Relaxed point defects in TaAsO5 (C2/c)

Each is one defect in a periodic cell, named by the atoms that it adds and removes. Nearby atoms may have rearranged, and its site needn't be the most stable one. Unless it was free, the lattice is the bulk crystal's, which may come from another functional.

One O vacancy (As10O49Ta10), relaxed in r2SCAN:
69
Lattice="3.5829 -7.5645 -6.5953 -7.4273 -3.7822 6.6571 -18.9605 0 6.8427" pbc="T T T"
O 1.474 -7.559 -5.558
Ta 1.805 -3.861 -3.353
Ta -2.078 -7.618 -3.238
O -2.32 -5.647 -2.845
O -7.997 -7.473 -2.153
O -2.939 -8.025 -1.584
As -6.792 -8.444 -1.528
As -2.85 -4.761 -1.523
O -1.708 -3.686 -0.978
O -5.577 -7.475 -0.921
O -7.433 -9.388 -0.291
O -3.514 -5.657 -0.29
Ta -3.851 -7.677 0.094
Ta -11.562 -7.561 0.158
O -4.097 -1.931 0.444
O -4.151 -9.504 0.509
O -7.999 -5.717 0.489
O -5.91 -3.883 0.963
O -9.876 -7.582 1.233
O -4.743 -7.096 1.702
As -4.743 -2.904 1.656
O -8.622 -10.913 1.765
O -12.637 -7.166 1.809
As -8.591 -6.653 1.77
O -8.544 -3.336 1.751
As -16.068 -6.851 2.011
O -3.558 -3.857 2.345
O -7.404 -7.662 2.363
O -11.198 -3.84 2.417
O -5.415 -1.967 2.898
O -9.17 -5.689 3.028
O -13.076 -9.463 3.118
O -16.874 -5.71 3.102
Ta -9.485 -3.771 3.456
Ta -13.12 -7.522 3.608
O -5.959 -5.658 3.724
O -9.758 -1.832 3.811
O -13.568 -5.613 3.876
O -17.442 -9.405 3.964
O -7.736 -3.695 4.4
O -11.483 -7.495 4.523
O -15.42 -3.699 4.497
O -19.286 -7.51 4.551
O -14.366 -7.953 4.966
As -6.532 -4.704 4.972
As -14.201 -4.644 5.132
O -10.381 -4.208 5.053
As -18.088 -8.463 5.206
O -18.048 -4.219 5.212
O -14.225 -0.418 5.163
O -12.998 -3.687 5.745
O -16.919 -7.46 5.841
O -14.832 -5.626 6.36
O -18.727 -9.401 6.458
O -18.659 -1.833 6.463
Ta -15.153 -7.544 6.775
Ta -18.916 -3.783 6.826
Ta -11.214 -3.749 6.781
O -19.273 -5.704 7.237
O -15.417 -1.929 7.196
O -21.053 -7.674 7.904
O -17.231 -3.849 7.871
As -19.863 -6.669 8.492
O -19.878 -3.319 8.495
As -16.032 -2.853 8.462
O -14.846 -3.841 9.082
O -20.469 -5.713 9.748
Ta -20.742 -3.773 10.112
O -24.287 -3.712 12.41
